Relaxed surfaces of BaSrBe4N4 (P4/mbm)

Miller indices refer to the conventional cell with roughly a = 5.6 Å, c = 15.9 Å. A slab's termination, or an adsorbate's site, needn't be the most stable one. Unless it was free, the lattice is the bulk crystal's, which may come from another functional.

A (001) slab (4 Ba, 16 Be, 16 N and 4 Sr atoms), relaxed in r2SCAN+rVV10 with the first 20 atoms held:
40
Lattice="5.6167 0 0 0 5.6167 0 0 0 31.6888" pbc="T T F"
Ba 0 0 12.101
Ba 2.808 2.808 12.101
Be 3.525 0.717 14.213
N 1.869 0.939 14.209
N 4.677 1.869 14.209
Be 0.717 2.091 14.213
Be 4.9 3.525 14.213
N 0.939 3.748 14.209
N 3.748 4.677 14.209
Be 2.091 4.9 14.213
Sr 0 0 16.071
Sr 2.808 2.808 16.071
Be 2.095 0.713 17.945
N 3.752 0.943 17.945
N 0.943 1.865 17.945
Be 4.904 2.095 17.945
Be 0.713 3.521 17.945
N 4.673 3.752 17.945
N 1.865 4.673 17.945
Be 3.521 4.904 17.945
Ba 2.808 2.808 8.284
Be 2.029 0.667 9.964
N 3.71 0.969 9.998
N 0.969 1.907 9.998
Be 4.949 2.029 9.964
Be 0.667 3.588 9.964
N 4.648 3.71 9.998
N 1.907 4.648 9.998
Be 3.588 4.949 9.964
Sr 0 0 19.805
Sr 2.808 2.808 19.828
Be 3.476 0.769 21.713
N 1.837 0.906 21.684
N 4.711 1.837 21.684
Be 0.769 2.14 21.713
Be 4.848 3.476 21.713
N 0.906 3.78 21.684
N 3.78 4.711 21.684
Be 2.14 4.848 21.713
Ba 0 0 23.412

A (102) slab (12 Ba, 48 Be, 48 N and 12 Sr atoms), relaxed in r2SCAN+rVV10:
120
Lattice="5.6167 0 0 0 19.4587 0 0 0 28.6657" pbc="T T F"
Be 3.4 2.605 8.346
Be 0.593 7.295 8.267
N 4.731 7.475 8.288
Ba 2.957 9.44 8.325
N 1.916 2.681 8.391
Be 3.385 12.35 8.403
N 1.911 12.577 8.414
Ba 0.127 14.516 8.432
Sr 0.185 4.532 8.511
Be 0.577 17.393 8.478
N 4.712 17.519 8.516
Sr 2.978 19.342 8.63
N 1.922 6.904 8.907
N 4.716 2.201 9.017
Be 3.565 6.618 8.99
N 4.726 11.962 9.013
Be 0.736 1.888 9.12
Be 0.754 11.685 9.099
N 1.905 16.986 9.116
Be 3.544 16.689 9.228
Be 2.121 5.817 10.193
Be 4.91 1.166 10.344
N 3.744 5.591 10.307
Be 4.91 10.84 10.273
N 0.924 10.605 10.372
Be 2.081 15.92 10.421
N 0.912 0.945 10.497
N 3.708 15.692 10.565
Sr 2.767 3.099 10.919
Ba 5.58 7.962 10.944
Sr 5.57 17.879 11.038
N 0.942 5.135 11.092
Ba 2.76 13.019 11.062
N 3.731 0.504 11.248
N 3.742 10.164 11.189
Be 4.902 4.997 11.266
Be 2.09 10.043 11.345
N 0.915 15.271 11.348
Be 2.08 0.332 11.425
Be 4.884 15.105 11.503
Be 0.715 4.272 12.513
Be 3.517 9.345 12.639
Be 3.512 19.062 12.641
N 4.688 4.147 12.703
N 1.874 9.238 12.826
Be 0.697 14.403 12.763
N 1.872 18.905 12.832
N 4.673 14.256 12.949
Sr 0.007 1.518 13.128
Ba 2.819 6.392 13.103
Ba 0.009 11.447 13.197
Sr 2.817 16.299 13.219
N 1.878 3.639 13.472
Be 3.54 3.47 13.637
N 4.679 8.738 13.635
N 4.679 18.406 13.573
N 1.862 13.766 13.727
Be 0.726 8.547 13.763
Be 0.721 18.25 13.767
Be 3.523 13.595 13.892
Be 2.093 2.625 14.774
N 3.755 2.454 14.938
Be 4.89 7.673 14.903
Be 4.895 17.429 14.898
N 0.938 7.482 15.031
Be 2.077 12.75 15.028
N 0.938 17.273 15.093
N 3.738 12.581 15.193
Sr 2.799 19.38 15.447
Ba 5.608 4.774 15.468
Sr 5.61 14.702 15.538
Ba 2.798 9.828 15.563
N 0.944 1.964 15.717
N 3.743 6.982 15.839
N 3.745 16.774 15.834
Be 4.919 1.817 15.903
Be 2.099 6.875 16.027
N 0.929 12.073 15.962
Be 2.105 16.617 16.025
Be 4.902 11.949 16.153
Be 0.732 1.115 17.162
Be 3.537 15.888 17.241
N 4.702 0.95 17.318
Be 3.527 6.177 17.32
Be 0.714 11.224 17.399
N 1.886 15.716 17.418
N 1.874 6.057 17.477
Ba 2.856 3.201 17.604
N 4.675 11.085 17.574
Sr 0.046 17.8 17.628
Ba 0.037 8.258 17.722
Sr 2.85 13.121 17.747
N 1.909 0.528 18.101
Be 3.536 0.3 18.244
N 4.705 15.275 18.168
N 4.693 5.615 18.294
Be 0.706 15.054 18.322
Be 0.707 5.38 18.393
N 1.873 10.629 18.359
Be 3.495 10.404 18.473
Be 2.073 18.99 19.437
Be 4.88 14.332 19.546
Be 4.863 4.535 19.567
N 0.9 14.02 19.649
N 3.712 18.693 19.55
N 0.89 4.258 19.653
Be 2.052 9.602 19.676
N 3.695 9.316 19.759
Sr 2.639 16.337 20.036
Ba 5.49 1.704 20.234
Sr 5.432 11.688 20.154
N 0.905 18.16 20.15
Be 5.04 18.286 20.188
N 3.706 3.644 20.252
Be 2.232 3.87 20.263
Ba 2.66 6.78 20.341
N 3.701 13.54 20.275
Be 2.216 13.615 20.319
N 0.886 8.746 20.378
Be 5.023 8.925 20.399

A (103) slab (12 Ba, 48 Be, 48 N and 12 Sr atoms), relaxed in r2SCAN+rVV10:
120
Lattice="5.6167 0 0 0 23.1598 0 0 0 28.6531" pbc="T T F"
Be 0.402 4.768 8.239
N 4.601 5.28 8.405
Ba 2.774 6.995 8.513
Be 3.476 4.183 8.829
N 1.814 4.575 8.815
Be 3.394 9.976 9.258
Sr 5.615 19.197 9.271
N 1.93 10.3 9.353
N 0.85 21.609 9.365
Be 4.988 21.766 9.362
Ba 0.167 12.123 9.663
Be 1.93 3.268 9.829
N 4.756 9.591 9.822
N 3.557 2.928 9.924
Be 0.782 9.264 9.869
Be 2.114 20.827 9.898
N 3.714 21.113 9.913
Sr 2.524 0.543 9.98
Be 0.628 15.059 10.305
N 4.775 15.342 10.41
Be 4.81 2.209 10.641
N 0.826 2.518 10.782
Be 4.911 8.226 10.849
N 1.963 14.545 10.839
Ba 5.498 5.237 10.944
N 0.937 8.009 10.947
Be 3.622 14.296 10.899
N 1.919 19.4 10.862
Be 3.515 19.814 10.971
Sr 2.958 16.975 11.136
N 3.759 7.479 11.727
N 4.732 18.997 11.674
Be 2.111 7.227 11.754
N 4.574 0.984 11.857
Be 0.586 1.317 11.866
Be 2.162 13.244 11.9
Be 0.777 18.792 11.873
Ba 2.822 10.178 11.977
N 3.804 13.082 12.048
Sr 5.566 21.721 12.04
N 1.771 0.443 12.645
Be 3.434 0.244 12.724
Ba 2.805 3.287 12.732
N 1.001 12.444 12.719
Be 4.963 12.25 12.822
Be 3.524 6.336 12.948
Sr 0.019 15.018 12.947
Be 4.924 17.883 12.917
N 1.886 6.131 13.034
N 0.949 17.742 13.127
N 3.745 17.056 13.685
Be 0.741 5.277 13.831
N 4.697 5.586 13.825
Ba 0.089 8.195 13.776
Be 2.016 22.425 13.786
Be 0.77 11.281 13.91
Be 2.089 16.878 13.873
N 3.675 22.179 13.874
Sr 2.748 19.687 13.981
N 4.739 11.147 14.077
N 0.877 21.554 14.576
Sr 2.869 13.014 14.672
Be 4.846 21.421 14.743
N 0.919 3.956 14.828
Be 4.876 4.265 14.822
N 1.942 10.523 14.779
Be 3.528 15.823 14.78
Ba 5.528 1.346 14.877
Be 3.601 10.276 14.867
N 1.872 15.646 14.968
N 4.668 14.959 15.526
N 3.731 3.411 15.619
Be 2.092 3.206 15.705
Be 0.692 14.819 15.736
Sr 5.597 17.684 15.706
Be 0.654 20.452 15.831
Ba 2.812 6.255 15.921
Be 2.183 9.298 15.929
N 4.616 20.258 15.934
N 3.845 9.098 16.008
Sr 0.05 10.981 16.613
N 1.812 19.62 16.606
Ba 2.795 22.524 16.676
Be 5.03 8.225 16.787
N 1.043 8.558 16.796
Be 4.84 13.91 16.78
Be 3.455 19.458 16.753
N 1.858 2.063 16.926
Be 3.505 2.315 16.899
N 0.885 13.704 16.979
Sr 2.659 15.727 17.517
N 4.68 1.532 17.706
Ba 0.118 4.305 17.709
Be 2.102 12.887 17.682
Be 0.705 1.315 17.804
N 3.697 13.301 17.791
N 3.654 18.156 17.814
Be 1.994 18.405 17.754
N 4.791 7.023 17.871
Be 0.807 7.333 18.012
N 0.842 17.36 18.243
Be 4.989 17.642 18.348
N 2.06 6.614 18.729
Sr 3.092 8.998 18.673
N 1.902 11.589 18.74
Be 4.834 0.277 18.784
Be 3.687 6.274 18.824
Be 3.503 11.875 18.755
N 0.861 23.11 18.831
Ba 5.449 20.579 18.99
Be 0.629 10.936 19.291
N 4.767 11.093 19.288
N 3.686 22.402 19.3
Sr 0.002 13.505 19.382
Be 2.222 22.725 19.395
N 3.802 4.967 19.838
Be 2.14 5.359 19.824
Ba 2.843 2.547 20.14
N 1.015 4.262 20.248
Be 5.215 4.774 20.414

A (001) slab (8 Ba, 32 Be, 32 N and 8 Sr atoms), relaxed in r2SCAN+rVV10 with the first 42 atoms held:
80
Lattice="5.6167 0 0 0 5.6167 0 0 0 47.5776" pbc="T T F"
Sr 0 0 16.071
Sr 2.808 2.808 16.071
Be 2.095 0.713 17.945
N 3.752 0.943 17.945
N 0.943 1.865 17.945
Be 4.904 2.095 17.945
Be 0.713 3.521 17.945
N 4.673 3.752 17.945
N 1.865 4.673 17.945
Be 3.521 4.904 17.945
Sr 0 0 19.818
Sr 2.808 2.808 19.818
Be 3.525 0.717 21.676
N 1.869 0.939 21.68
N 4.677 1.869 21.68
Be 0.717 2.091 21.676
Be 4.9 3.525 21.676
N 0.939 3.748 21.68
N 3.748 4.677 21.68
Be 2.091 4.9 21.676
Ba 0 0 23.789
Ba 2.808 2.808 23.789
Be 2.087 0.721 25.889
N 3.743 0.935 25.889
N 0.935 1.873 25.889
Be 4.895 2.087 25.889
Be 0.721 3.53 25.889
N 4.682 3.743 25.889
N 1.873 4.682 25.889
Be 3.53 4.895 25.889
Ba 0 0 27.989
Ba 2.808 2.808 27.989
Be 3.525 0.717 30.102
N 1.869 0.939 30.098
N 4.677 1.869 30.098
Be 0.717 2.091 30.102
Be 4.9 3.525 30.102
N 0.939 3.748 30.098
N 3.748 4.677 30.098
Be 2.091 4.9 30.102
Sr 0 0 31.96
Sr 2.808 2.808 31.96
Ba 2.808 2.808 8.283
Be 2.029 0.667 9.964
N 3.71 0.969 9.998
N 0.969 1.907 9.998
Be 4.949 2.029 9.964
Be 0.667 3.587 9.964
N 4.648 3.71 9.998
N 1.907 4.648 9.998
Be 3.587 4.949 9.964
Ba 0 0 12.101
Ba 2.808 2.808 12.102
Be 3.524 0.716 14.214
N 1.868 0.938 14.21
N 4.679 1.868 14.21
Be 0.716 2.093 14.214
Be 4.901 3.524 14.214
N 0.938 3.749 14.21
N 3.749 4.679 14.21
Be 2.093 4.901 14.214
Be 2.097 0.713 33.833
N 3.751 0.944 33.833
N 0.944 1.866 33.833
Be 4.904 2.097 33.833
Be 0.713 3.52 33.833
N 4.673 3.751 33.833
N 1.866 4.673 33.833
Be 3.52 4.904 33.833
Sr 0 0 35.696
Sr 2.808 2.808 35.718
Be 3.476 0.769 37.604
N 1.837 0.906 37.574
N 4.71 1.837 37.574
Be 0.769 2.14 37.604
Be 4.847 3.476 37.604
N 0.906 3.78 37.574
N 3.78 4.71 37.574
Be 2.14 4.847 37.604
Ba 0 0 39.303
